Relaxed point defects in Ba4HfSb4 (P-43n)

Each is one defect in a periodic cell, named by the atoms that it adds and removes. Nearby atoms may have rearranged, and its site needn't be the most stable one. Unless it was free, the lattice is the bulk crystal's, which may come from another functional.

One interstitial Hf atom (Ba32Hf9Sb32, charge +4), relaxed in r2SCAN+rVV10:
73
Lattice="14.3873 0 0 0 14.3873 0 0 0 14.3873" pbc="T T T"
Hf 0.001 0 0.002
Hf 3.592 7.194 -0.001
Hf 10.797 7.19 -0.001
Sb 12.879 1.618 1.627
Ba 9.597 2.281 1.617
Sb 9.225 5.634 1.641
Sb 5.171 8.751 1.634
Sb 12.285 8.833 1.645
Ba 4.793 12.104 1.615
Sb 1.508 12.772 1.633
Sb 2.108 5.555 1.652
Sb 5.692 1.568 1.76
Sb 8.697 12.816 1.762
Ba 13.052 5.152 1.981
Ba 1.338 9.239 1.977
Ba 2.063 2.085 2.119
Ba 5.802 5.254 2.108
Ba 8.583 9.143 2.118
Ba 12.327 12.304 2.12
Hf 7.195 0.001 3.552
Ba 12.48 1.382 5.12
Sb 8.842 1.569 5.067
Ba 9.328 5.154 5.136
Ba 5.057 9.235 5.131
Sb 5.55 12.818 5.063
Ba 1.914 13.007 5.125
Ba 2.098 5.808 5.231
Ba 12.288 8.584 5.229
Sb 12.815 5.122 5.516
Sb 1.569 9.269 5.509
Sb 1.707 2.075 5.621
Sb 5.61 5.575 5.599
Sb 8.773 8.82 5.604
Sb 12.686 12.318 5.619
Ba 5.216 2.12 5.871
Ba 9.178 12.274 5.872
Hf 0.001 3.607 7.195
Hf 7.193 7.195 7.193
Hf -0.001 10.781 7.193
Ba 9.184 2.114 8.516
Ba 5.209 12.272 8.51
Sb 12.694 2.059 8.767
Sb 8.766 5.569 8.79
Sb 5.616 8.82 8.783
Sb 1.7 12.319 8.766
Sb 1.565 5.126 8.88
Sb 12.826 9.254 8.873
Ba 12.278 5.801 9.158
Ba 2.106 8.583 9.158
Ba 1.92 1.383 9.267
Sb 5.558 1.571 9.314
Ba 5.052 5.157 9.252
Ba 9.336 9.229 9.254
Sb 8.84 12.811 9.319
Ba 12.472 12.999 9.272
Hf 7.198 14.385 10.828
Ba 12.333 2.079 12.269
Ba 8.575 5.236 12.276
Ba 5.809 9.147 12.269
Ba 2.063 12.3 12.265
Ba 1.336 5.155 12.413
Ba 13.054 9.231 12.408
Sb 8.711 1.558 12.621
Sb 5.683 12.828 12.62
Sb 12.274 5.546 12.736
Sb 5.159 5.635 12.748
Sb 9.223 8.745 12.75
Sb 2.11 8.836 12.737
Sb 1.516 1.616 12.764
Ba 4.797 2.283 12.764
Ba 9.591 12.098 12.767
Sb 12.873 12.77 12.766
Hf 7.199 14.386 14.384

Sb in place of one Ba atom (Ba31Hf8Sb33, charge +1), loosely relaxed in r2SCAN+rVV10:
72
Lattice="14.3873 0 0 0 14.3873 0 0 0 14.3873" pbc="T T T"
Hf -0.001 0.135 0.012
Hf 10.943 7.181 0
Ba 9.274 1.93 1.365
Ba 5.11 12.355 1.377
Sb 9.335 5.506 1.513
Sb 5.025 8.712 1.522
Sb 1.63 12.896 1.531
Sb 12.76 1.597 1.627
Sb 1.94 5.594 1.597
Sb 12.358 8.795 1.678
Ba 1.41 9.374 1.931
Sb 5.623 1.653 2.039
Ba 5.856 5.208 2.049
Sb 8.769 12.672 2.025
Ba 12.931 5.038 2.053
Ba 8.546 9.109 2.065
Ba 12.292 12.308 2.091
Ba 2.145 2.089 2.186
Hf 7.193 14.356 3.574
Ba 12.406 1.363 5.13
Sb 8.859 1.548 5.107
Ba 9.285 5.064 5.08
Ba 5.088 9.267 5.06
Sb 5.517 12.778 5.102
Ba 1.967 13.009 5.086
Ba 12.272 8.587 5.238
Ba 2.07 5.795 5.292
Sb 12.777 5.143 5.531
Sb 1.583 9.257 5.495
Sb 1.675 2.059 5.63
Sb 5.574 5.569 5.554
Sb 8.757 8.746 5.554
Sb 12.72 12.303 5.585
Ba 5.235 2.08 5.816
Ba 9.155 12.243 5.786
Hf 14.369 3.6 7.182
Hf 7.172 7.149 7.173
Hf 0.015 10.793 7.184
Ba 9.137 2.098 8.568
Ba 5.197 12.266 8.563
Sb 12.684 2.071 8.769
Sb 8.79 5.588 8.783
Sb 5.581 8.763 8.753
Sb 12.804 9.261 8.843
Sb 1.648 12.362 8.774
Sb 1.534 5.123 8.852
Ba 12.337 5.816 9.2
Ba 2.08 8.535 9.178
Ba 9.297 9.273 9.223
Sb 8.842 12.78 9.245
Sb 5.489 1.558 9.271
Ba 5.006 5.081 9.312
Ba 12.396 13.023 9.252
Ba 1.926 1.467 9.362
Hf 7.189 14.374 10.78
Ba 5.863 9.135 12.232
Sb 8.797 1.66 12.298
Ba 12.304 2.186 12.252
Ba 8.593 5.205 12.268
Ba 2.125 12.324 12.265
Sb 5.627 12.697 12.336
Ba 13.054 9.402 12.373
Sb 9.401 8.769 12.728
Sb 2.087 8.897 12.684
Sb 12.862 12.927 12.748
Sb 5.223 5.5 12.796
Sb 12.727 5.675 12.779
Sb 1.531 2.023 12.911
Ba 5.106 1.983 12.99
Ba 9.344 12.409 12.958
Sb 1.225 5.012 13.165
Hf 3.507 7.109 14.2

Sb in place of one Ba atom (Ba31Hf8Sb33, charge -1), relaxed in r2SCAN+rVV10:
72
Lattice="14.3873 0 0 0 14.3873 0 0 0 14.3873" pbc="T T T"
Hf 0.328 0.177 0.303
Ba 9.187 2.004 1.388
Ba 5.151 12.442 1.374
Sb 5.203 8.885 1.525
Sb 1.694 12.512 1.489
Sb 9.242 5.532 1.559
Sb 2.122 5.689 1.552
Sb 12.617 1.495 1.698
Sb 12.362 8.722 1.692
Ba 13.079 5.029 1.949
Ba 1.429 9.17 1.952
Sb 5.683 1.65 2.099
Ba 5.726 5.19 2.062
Ba 8.616 9.166 2.086
Ba 12.387 12.213 2.073
Sb 8.877 12.717 2.098
Sb 0.873 2.313 2.515
Hf 7.239 14.368 3.611
Ba 1.952 13.045 4.882
Ba 5.075 9.293 5.041
Ba 9.252 5.084 5.054
Ba 2.064 5.733 5.064
Sb 5.522 12.788 5.118
Ba 12.313 1.349 5.176
Sb 8.838 1.582 5.199
Ba 12.285 8.59 5.235
Sb 1.554 2.058 5.445
Sb 12.752 5.14 5.533
Sb 1.569 9.224 5.504
Sb 5.569 5.607 5.587
Sb 8.788 8.788 5.578
Sb 12.718 12.324 5.614
Ba 5.162 2.095 5.709
Ba 9.17 12.277 5.828
Hf 14.324 3.612 7.167
Hf 7.192 7.199 7.171
Hf 0.026 10.804 7.17
Ba 9.157 2.119 8.613
Ba 5.232 12.303 8.555
Sb 1.695 12.35 8.721
Sb 12.722 2.059 8.795
Sb 1.627 5.081 8.768
Sb 8.803 5.624 8.776
Sb 5.623 8.812 8.758
Sb 12.841 9.276 8.882
Ba 2.136 8.563 9.105
Sb 5.533 1.574 9.208
Ba 12.291 5.827 9.204
Ba 1.985 1.39 9.275
Ba 5.124 5.072 9.281
Ba 9.323 9.304 9.286
Sb 8.894 12.816 9.289
Ba 12.468 12.993 9.408
Hf 7.193 0.023 10.796
Ba 5.863 9.193 12.244
Sb 8.788 1.688 12.324
Ba 12.351 2.045 12.334
Ba 8.601 5.226 12.279
Ba 2.088 12.302 12.269
Sb 5.622 12.733 12.314
Ba 1.439 5.096 12.408
Ba 13.044 9.394 12.468
Sb 2.104 8.786 12.615
Sb 1.576 1.605 12.686
Sb 5.176 5.508 12.75
Sb 12.369 5.582 12.726
Sb 9.33 8.878 12.792
Ba 9.376 12.469 13.017
Sb 12.919 12.958 12.98
Ba 4.995 1.959 13.116
Hf 3.665 7.246 14.296
Hf 10.832 7.17 14.386

Sb in place of one Ba atom (Ba31Hf8Sb33, charge -3), relaxed in r2SCAN+rVV10:
72
Lattice="14.3873 0 0 0 14.3873 0 0 0 14.3873" pbc="T T T"
Hf 1.19 1.206 1.049
Ba 9.397 1.967 1.405
Ba 5.149 12.466 1.354
Sb 5.138 8.92 1.528
Sb 12.889 1.616 1.636
Sb 9.219 5.509 1.619
Sb 1.905 5.808 1.568
Sb 12.315 8.773 1.584
Sb 1.694 12.909 1.572
Ba 12.513 12.456 1.715
Sb 5.92 1.528 2.003
Ba 12.98 5.043 1.988
Ba 5.71 5.214 2.024
Ba 1.356 9.417 1.974
Sb 3.176 3.029 2.107
Ba 8.599 9.159 2.094
Sb 8.944 12.659 2.076
Hf 7.353 14.265 3.65
Ba 5.042 9.237 5.049
Ba 1.977 13.051 5.035
Ba 12.501 1.338 5.112
Ba 9.264 5.009 5.097
Ba 2.06 5.536 5.078
Ba 12.275 8.512 5.126
Sb 5.55 12.727 5.088
Sb 8.958 1.503 5.203
Sb 12.779 12.236 5.418
Sb 1.577 9.115 5.499
Ba 5.1 2.072 5.554
Sb 12.764 5.065 5.554
Sb 5.572 5.57 5.571
Sb 8.775 8.73 5.591
Ba 9.265 12.202 5.821
Sb 1.598 1.976 5.852
Hf 14.377 10.73 7.097
Hf 7.155 7.163 7.18
Hf 14.329 3.562 7.317
Ba 5.146 12.287 8.542
Ba 9.141 2.053 8.633
Sb 5.558 8.782 8.739
Sb 12.748 9.191 8.735
Sb 1.604 12.269 8.737
Sb 8.712 5.568 8.806
Sb 12.661 2.036 8.903
Sb 1.517 5.172 8.916
Sb 5.506 1.593 9.146
Ba 5.011 5.044 9.239
Ba 12.204 5.746 9.212
Ba 2.056 8.588 9.155
Ba 12.354 12.928 9.244
Ba 1.981 1.327 9.334
Ba 9.26 9.278 9.305
Sb 8.74 12.786 9.26
Hf 7.069 0.022 10.8
Ba 5.731 9.252 12.218
Ba 8.511 5.141 12.299
Ba 12.892 9.234 12.336
Sb 5.389 12.774 12.266
Sb 8.688 1.621 12.369
Ba 1.305 5.066 12.443
Ba 1.701 12.465 12.415
Ba 12.374 1.722 12.468
Sb 12.576 12.596 12.609
Sb 1.479 1.583 12.713
Sb 12.223 5.457 12.743
Sb 5.042 5.583 12.743
Sb 1.987 8.883 12.7
Sb 9.156 8.762 12.795
Ba 9.215 12.356 12.953
Ba 4.897 2.013 13.167
Hf 3.557 7.302 14.314
Hf 10.755 7.135 14.376

Sb in place of one Ba atom (Ba31Hf8Sb33, charge -5), relaxed in r2SCAN+rVV10:
72
Lattice="14.3873 0 0 0 14.3873 0 0 0 14.3873" pbc="T T T"
Hf 10.764 7.082 0.004
Hf 1.152 1.152 1.131
Ba 9.444 1.991 1.355
Ba 5.123 12.531 1.367
Sb 5.21 9.001 1.494
Sb 1.652 12.811 1.512
Sb 12.814 1.523 1.644
Sb 9.139 5.509 1.593
Sb 1.969 6.041 1.566
Sb 12.322 8.715 1.592
Ba 12.508 12.411 1.696
Sb 6.069 1.59 1.975
Ba 13.153 4.927 1.983
Ba 5.5 5.075 2.015
Ba 1.349 9.438 1.98
Ba 8.616 9.141 2.077
Sb 8.976 12.63 2.051
Sb 2.766 2.735 2.645
Hf 7.427 14.313 3.591
Ba 1.988 13.147 4.921
Ba 2.025 5.484 5.04
Ba 5.046 9.252 5.001
Ba 12.521 1.358 5.114
Ba 9.254 5.001 5.05
Ba 12.299 8.493 5.12
Sb 5.58 12.751 5.052
Sb 9.007 1.505 5.213
Sb 12.768 12.244 5.402
Ba 5.056 2.023 5.48
Sb 1.59 9.13 5.501
Sb 12.758 5.061 5.564
Sb 5.568 5.57 5.567
Sb 8.797 8.721 5.581
Ba 9.238 12.203 5.781
Sb 1.582 1.971 6.03
Hf 0.007 10.764 7.072
Hf 7.157 7.161 7.16
Hf 14.31 3.591 7.398
Ba 5.129 12.31 8.489
Ba 9.134 2.071 8.617
Sb 5.575 8.807 8.708
Sb 12.766 9.21 8.72
Sb 1.596 12.325 8.705
Sb 8.71 5.58 8.806
Sb 12.627 2.044 8.945
Sb 1.505 5.203 8.987
Sb 5.504 1.592 9.12
Ba 2.071 8.612 9.128
Ba 5 5.047 9.242
Ba 12.195 5.762 9.237
Sb 8.718 12.767 9.228
Ba 12.347 12.938 9.209
Ba 9.276 9.275 9.278
Ba 1.984 1.353 9.423
Hf 7.064 0.016 10.772
Ba 5.766 9.247 12.195
Sb 5.395 12.773 12.25
Sb 8.7 1.607 12.328
Ba 8.481 5.135 12.307
Ba 12.926 9.211 12.351
Ba 1.697 12.493 12.408
Ba 12.404 1.705 12.492
Ba 1.362 5.118 12.515
Sb 2.035 8.953 12.619
Sb 12.558 12.572 12.563
Sb 5.046 5.574 12.738
Sb 1.504 1.639 12.786
Sb 12.244 5.412 12.763
Sb 9.212 8.735 12.766
Ba 9.2 12.358 12.941
Ba 4.899 1.991 13.182
Hf 3.588 7.412 14.3

Sb in place of one Ba atom (Ba31Hf8Sb33, charge -2, atomic moments summing to 0.5 μB), relaxed in r2SCAN+rVV10:
72
Lattice="14.3873 0 0 0 14.3873 0 0 0 14.3873" pbc="T T T"
Hf 1.163 1.172 1.078
Ba 5.118 12.433 1.331
Ba 9.378 1.975 1.385
Sb 5.138 8.877 1.54
Sb 12.868 1.602 1.627
Sb 9.213 5.513 1.614
Sb 1.961 5.658 1.576
Sb 12.33 8.756 1.586
Sb 1.662 12.879 1.577
Ba 12.483 12.443 1.716
Sb 5.779 1.563 1.958
Ba 12.984 5.033 1.974
Ba 1.37 9.39 1.968
Sb 8.876 12.713 2.045
Ba 5.727 5.207 2.073
Ba 8.601 9.176 2.088
Sb 3.045 2.938 2.494
Hf 7.28 14.316 3.616
Ba 1.969 13.03 5.032
Ba 12.461 1.327 5.097
Ba 9.271 5.038 5.096
Ba 12.278 8.529 5.128
Ba 5.063 9.255 5.053
Sb 5.534 12.759 5.079
Sb 8.904 1.531 5.17
Ba 2.084 5.637 5.155
Sb 12.758 12.236 5.42
Sb 12.771 5.071 5.531
Sb 1.589 9.161 5.499
Sb 5.589 5.588 5.58
Sb 8.779 8.75 5.584
Ba 5.14 2.099 5.655
Sb 1.603 1.98 5.764
Ba 9.233 12.227 5.782
Hf 14.369 10.747 7.105
Hf 7.172 7.182 7.184
Hf 14.336 3.57 7.268
Ba 5.141 12.286 8.545
Ba 9.16 2.064 8.618
Sb 5.564 8.785 8.749
Sb 12.765 9.187 8.743
Sb 1.602 12.291 8.74
Sb 8.73 5.572 8.795
Sb 12.694 2.03 8.867
Sb 1.536 5.162 8.877
Sb 5.503 1.596 9.177
Ba 5.032 5.066 9.25
Ba 12.218 5.743 9.193
Ba 2.062 8.597 9.167
Sb 8.747 12.778 9.221
Ba 12.348 12.925 9.239
Ba 1.965 1.35 9.321
Ba 9.273 9.278 9.299
Hf 7.098 14.384 10.777
Ba 5.732 9.232 12.231
Sb 8.712 1.609 12.346
Ba 8.531 5.142 12.288
Ba 12.902 9.243 12.338
Sb 5.413 12.759 12.251
Ba 1.297 5.092 12.398
Ba 1.706 12.462 12.421
Ba 12.4 1.727 12.456
Sb 12.593 12.615 12.61
Sb 12.221 5.451 12.733
Sb 1.996 8.835 12.735
Sb 1.54 1.622 12.769
Sb 5.06 5.548 12.76
Sb 9.166 8.768 12.797
Ba 9.226 12.358 12.933
Ba 4.964 1.99 13.043
Hf 3.573 7.239 14.337
Hf 10.76 7.131 14.371

Sb in place of one Ba atom (Ba31Hf8Sb33, charge -4, atomic moments summing to 0.5 μB), relaxed in r2SCAN+rVV10:
72
Lattice="14.3873 0 0 0 14.3873 0 0 0 14.3873" pbc="T T T"
Hf 1.168 1.193 1.062
Ba 9.408 1.967 1.39
Ba 5.138 12.5 1.37
Sb 5.175 8.97 1.516
Sb 12.851 1.582 1.635
Sb 9.19 5.506 1.604
Sb 1.942 5.923 1.572
Sb 12.315 8.748 1.585
Sb 1.679 12.878 1.556
Ba 12.512 12.44 1.709
Sb 5.986 1.565 2.019
Ba 13.055 4.994 1.971
Ba 5.621 5.166 2.009
Ba 1.352 9.431 1.974
Ba 8.605 9.153 2.091
Sb 8.961 12.644 2.077
Sb 3.036 2.949 2.212
Hf 7.389 14.287 3.636
Ba 2.063 5.514 5.048
Ba 5.047 9.246 5.03
Ba 1.981 13.053 5
Ba 12.499 1.331 5.102
Ba 9.255 4.996 5.073
Ba 12.289 8.503 5.122
Sb 5.563 12.739 5.092
Sb 8.981 1.501 5.222
Sb 12.768 12.23 5.42
Ba 5.072 2.056 5.517
Sb 12.762 5.057 5.547
Sb 1.581 9.114 5.505
Sb 5.575 5.568 5.571
Sb 8.788 8.72 5.59
Ba 9.245 12.198 5.813
Sb 1.58 1.956 5.893
Hf 14.381 10.736 7.095
Hf 7.159 7.158 7.174
Hf 14.323 3.565 7.331
Ba 5.141 12.292 8.531
Ba 9.137 2.06 8.632
Sb 5.568 8.786 8.731
Sb 12.752 9.193 8.733
Sb 1.598 12.284 8.731
Sb 8.718 5.57 8.807
Sb 12.649 2.036 8.909
Sb 1.519 5.168 8.931
Sb 5.503 1.591 9.135
Ba 2.065 8.588 9.148
Ba 12.208 5.747 9.221
Ba 12.351 12.927 9.234
Ba 5.016 5.045 9.255
Ba 9.266 9.274 9.3
Sb 8.725 12.778 9.259
Ba 1.983 1.337 9.356
Hf 7.058 0.023 10.798
Ba 5.743 9.252 12.215
Ba 8.493 5.143 12.309
Ba 12.911 9.232 12.342
Sb 5.386 12.776 12.27
Sb 8.688 1.621 12.356
Ba 1.696 12.475 12.419
Ba 12.38 1.724 12.476
Ba 1.347 5.08 12.484
Sb 12.566 12.594 12.594
Sb 1.476 1.598 12.717
Sb 12.239 5.443 12.743
Sb 5.04 5.585 12.748
Sb 2.007 8.928 12.658
Sb 9.176 8.755 12.788
Ba 9.208 12.358 12.959
Ba 4.874 2.009 13.211
Hf 3.566 7.373 14.313
Hf 10.76 7.111 14.377

Sb in place of one Hf atom (Ba32Hf7Sb33, charge -3), relaxed in r2SCAN+rVV10:
72
Lattice="14.3873 0 0 0 14.3873 0 0 0 14.3873" pbc="T T T"
Hf 14.382 0.037 0.003
Sb 3.157 7.693 0.425
Ba 9.268 1.971 1.333
Ba 5.084 12.49 1.337
Sb 9.216 5.496 1.511
Sb 12.754 1.607 1.589
Sb 1.581 12.876 1.642
Ba 5.574 5.44 1.7
Sb 12.237 8.794 1.679
Sb 5.275 9.12 1.725
Sb 1.974 5.437 1.937
Ba 12.997 5.1 1.982
Sb 8.773 12.709 2.048
Sb 5.661 1.717 2.064
Ba 2.14 2.071 2.126
Ba 8.618 9.138 2.101
Ba 1.204 9.47 2.137
Ba 12.264 12.319 2.097
Hf 7.201 0.002 3.584
Ba 9.246 5.069 4.982
Ba 12.44 1.4 5.074
Sb 8.903 1.558 5.115
Ba 5.097 9.301 5.112
Ba 1.996 13.017 5.128
Sb 5.54 12.834 5.151
Ba 2.131 5.797 5.295
Ba 12.267 8.567 5.254
Sb 5.644 5.61 5.46
Sb 12.775 5.119 5.563
Sb 8.796 8.787 5.596
Sb 1.582 9.271 5.587
Sb 12.712 12.338 5.596
Sb 1.679 2.052 5.655
Ba 5.244 2.147 5.752
Ba 9.163 12.264 5.786
Hf 14.384 3.596 7.218
Hf 7.196 7.148 7.153
Hf 14.364 10.815 7.213
Ba 9.175 2.076 8.554
Ba 5.207 12.189 8.605
Sb 8.842 5.562 8.705
Sb 12.71 2.035 8.772
Sb 5.623 8.709 8.806
Sb 1.64 12.368 8.778
Sb 1.554 5.088 8.941
Sb 12.764 9.272 8.855
Ba 2.115 8.545 9.094
Sb 5.563 1.473 9.178
Ba 5.115 5.009 9.232
Ba 12.321 5.814 9.224
Sb 8.89 12.749 9.204
Ba 1.999 1.423 9.347
Ba 9.226 9.255 9.315
Ba 12.404 13.006 9.341
Hf 7.221 14.31 10.755
Ba 8.626 5.139 12.214
Sb 8.868 1.562 12.26
Ba 12.372 2.183 12.283
Ba 2.136 12.334 12.292
Sb 5.673 12.58 12.259
Sb 1.992 8.968 12.436
Ba 13.002 9.31 12.423
Ba 5.584 8.736 12.473
Sb 5.305 5.188 12.558
Ba 1.78 5.306 12.658
Sb 1.596 1.654 12.825
Sb 12.468 5.646 12.751
Sb 9.215 8.793 12.766
Sb 12.774 12.816 12.822
Ba 5.142 1.878 12.954
Ba 9.271 12.319 12.989
Hf 10.787 7.161 14.347

Sb in place of one Hf atom (Ba32Hf7Sb33, charge -5), loosely relaxed in r2SCAN+rVV10:
72
Lattice="14.3873 0 0 0 14.3873 0 0 0 14.3873" pbc="T T T"
Sb 14.23 0.152 0.117
Ba 9.22 1.977 1.351
Ba 5.118 12.401 1.409
Sb 9.225 5.538 1.582
Sb 5.174 8.841 1.566
Sb 2.099 5.574 1.668
Sb 12.303 8.813 1.658
Sb 1.759 12.621 1.732
Sb 12.589 1.79 1.787
Ba 2.007 1.942 1.952
Ba 13.031 5.164 1.979
Ba 1.412 9.259 1.996
Ba 12.435 12.379 1.956
Sb 5.573 1.659 2.087
Ba 5.774 5.189 2.098
Ba 8.615 9.201 2.099
Sb 8.818 12.739 2.066
Hf 7.199 -0.001 3.597
Ba 9.311 5.083 5.079
Ba 5.057 9.314 5.056
Ba 1.988 12.955 5.094
Ba 12.404 1.359 5.159
Sb 8.845 1.589 5.162
Ba 2.104 5.765 5.211
Ba 12.288 8.62 5.189
Sb 5.56 12.806 5.169
Sb 12.806 5.17 5.539
Sb 1.572 9.208 5.542
Sb 1.646 2.064 5.566
Sb 5.593 5.602 5.607
Sb 8.777 8.796 5.603
Sb 12.719 12.293 5.579
Ba 5.185 2.095 5.773
Ba 9.175 12.285 5.767
Hf 0.003 3.598 7.187
Hf 7.182 7.204 7.205
Hf 0.004 10.788 7.198
Ba 9.195 2.097 8.614
Ba 5.209 12.292 8.605
Sb 12.726 2.085 8.806
Sb 1.582 5.172 8.825
Sb 8.784 5.604 8.792
Sb 5.589 8.803 8.796
Sb 12.82 9.218 8.843
Sb 1.673 12.31 8.809
Sb 5.541 1.564 9.216
Ba 12.292 5.773 9.194
Ba 2.099 8.608 9.179
Sb 8.847 12.809 9.215
Ba 1.983 1.411 9.267
Ba 5.076 5.056 9.327
Ba 9.328 9.325 9.311
Ba 12.391 12.979 9.263
Hf 7.19 14.384 10.786
Sb 8.813 1.673 12.283
Ba 8.621 5.218 12.28
Ba 5.782 9.176 12.287
Sb 5.581 12.714 12.309
Ba 12.429 1.973 12.365
Ba 1.435 5.099 12.396
Ba 12.98 9.273 12.402
Ba 1.926 12.465 12.471
Sb 1.764 1.737 12.627
Sb 12.653 12.638 12.633
Sb 12.328 5.577 12.735
Sb 2.078 8.807 12.716
Sb 5.175 5.544 12.809
Sb 9.22 8.833 12.806
Ba 5.128 1.997 12.979
Ba 9.288 12.404 12.96
Hf 3.601 7.197 14.384
Hf 10.792 7.19 14.384

Sb in place of one Hf atom (Ba32Hf7Sb33, charge -2, atomic moments summing to 0.4 μB), loosely relaxed in r2SCAN+rVV10:
72
Lattice="14.3873 0 0 0 14.3873 0 0 0 14.3873" pbc="T T T"
Sb 3.489 7.412 0.127
Ba 9.288 1.973 1.376
Ba 5.087 12.495 1.361
Sb 12.769 1.582 1.592
Sb 9.232 5.516 1.559
Sb 1.574 12.784 1.595
Sb 12.319 8.768 1.66
Sb 5.209 9.087 1.711
Ba 5.681 5.343 1.911
Sb 2.009 5.47 1.863
Ba 1.419 9.247 1.922
Ba 13.009 5.08 1.974
Sb 5.653 1.702 2.077
Ba 2.127 2.062 2.123
Ba 8.606 9.156 2.115
Ba 12.312 12.264 2.104
Sb 8.796 12.721 2.079
Hf 7.208 0.005 3.608
Ba 9.269 5.083 5.049
Ba 12.422 1.387 5.078
Sb 8.882 1.576 5.15
Ba 5.073 9.308 5.124
Sb 5.529 12.83 5.147
Ba 1.974 12.984 5.078
Ba 12.29 8.569 5.211
Ba 2.112 5.8 5.266
Sb 12.785 5.119 5.543
Sb 5.626 5.607 5.538
Sb 1.551 9.269 5.504
Sb 1.666 2.039 5.644
Sb 8.8 8.789 5.608
Sb 12.702 12.338 5.609
Ba 5.226 2.131 5.792
Ba 9.163 12.271 5.809
Hf 14.376 3.586 7.206
Hf 7.194 7.18 7.182
Hf 14.37 10.8 7.19
Ba 9.159 2.108 8.586
Ba 5.215 12.249 8.592
Sb 12.702 2.042 8.774
Sb 8.806 5.594 8.766
Sb 5.615 8.767 8.804
Sb 12.78 9.26 8.846
Sb 1.658 12.343 8.755
Sb 1.55 5.099 8.914
Ba 2.107 8.559 9.088
Sb 5.533 1.532 9.229
Ba 12.291 5.807 9.188
Sb 8.881 12.789 9.241
Ba 1.973 1.404 9.321
Ba 5.085 5.063 9.288
Ba 9.26 9.285 9.314
Ba 12.413 13.001 9.314
Hf 7.206 14.357 10.781
Sb 8.81 1.625 12.311
Ba 12.318 2.137 12.285
Ba 8.559 5.194 12.27
Ba 2.125 12.321 12.275
Sb 5.648 12.644 12.289
Ba 5.702 8.964 12.365
Ba 12.994 9.308 12.413
Sb 2.003 8.918 12.502
Ba 1.564 5.199 12.565
Sb 5.19 5.333 12.677
Sb 12.386 5.622 12.726
Sb 1.578 1.631 12.806
Sb 9.237 8.837 12.798
Sb 12.771 12.808 12.795
Ba 5.106 1.939 12.984
Ba 9.283 12.38 13.013
Hf 14.381 0.007 14.384
Hf 10.794 7.174 14.371

Ba in place of one Sb atom (Ba33Hf8Sb31, charge +1, atomic moments summing to 0.8 μB), loosely relaxed in r2SCAN+rVV10:
72
Lattice="14.3873 0 0 0 14.3873 0 0 0 14.3873" pbc="T T T"
Hf 10.79 7.216 0.003
Hf 3.612 7.214 0.066
Ba 9.335 1.97 1.341
Ba 5.099 12.424 1.314
Sb 12.84 1.616 1.584
Sb 9.243 5.545 1.604
Sb 1.98 5.66 1.636
Sb 12.339 8.793 1.649
Sb 5.111 8.893 1.643
Sb 1.641 12.841 1.568
Ba 12.927 5.079 1.942
Ba 1.381 9.377 1.877
Sb 8.847 12.659 1.906
Sb 5.696 1.609 2.04
Ba 2.188 2.174 2.125
Ba 8.552 9.176 2.083
Ba 12.31 12.316 2.055
Ba 5.788 5.197 2.404
Hf 7.31 14.273 3.478
Sb 8.958 1.501 5.035
Ba 1.724 6.003 5.007
Sb 5.614 12.583 4.985
Ba 1.975 13.029 5.046
Ba 12.511 1.429 5.07
Ba 9.288 5.072 5.12
Ba 5.049 9.191 5.11
Ba 12.196 8.629 5.184
Sb 1.539 9.361 5.438
Sb 12.756 5.149 5.545
Sb 1.837 2.19 5.646
Sb 8.666 8.663 5.557
Sb 12.71 12.381 5.574
Ba 5.417 1.503 5.655
Ba 9.194 12.203 5.75
Ba 4.289 4.38 6.893
Hf 0.062 3.655 7.211
Hf 7.084 7.155 7.232
Hf 14.355 10.84 7.158
Ba 9.217 2.144 8.486
Ba 5.222 12.266 8.522
Sb 1.668 12.366 8.722
Sb 12.795 2.102 8.767
Sb 8.696 5.584 8.797
Sb 5.579 8.823 8.83
Sb 12.774 9.287 8.817
Sb 1.656 5.202 8.895
Ba 2.094 8.634 9.076
Sb 5.54 1.862 9.178
Ba 12.256 5.84 9.163
Sb 8.809 12.866 9.153
Ba 1.999 1.391 9.344
Ba 9.26 9.31 9.261
Ba 12.396 13.038 9.272
Ba 5.212 5.45 9.99
Hf 7.155 0.11 10.667
Sb 8.809 1.657 12.244
Ba 2.093 12.279 12.237
Sb 5.593 12.796 12.201
Ba 12.326 2.108 12.264
Ba 8.688 5.182 12.329
Ba 5.829 9.251 12.361
Ba 13.026 9.309 12.384
Ba 1.375 5.116 12.474
Sb 2.162 8.727 12.627
Sb 12.333 5.628 12.717
Sb 1.646 1.641 12.801
Sb 9.281 8.869 12.766
Sb 12.828 12.823 12.761
Ba 9.31 12.455 12.87
Ba 5.128 1.94 13.037
Sb 5.328 5.454 13.252
Hf 0.043 0.036 14.366
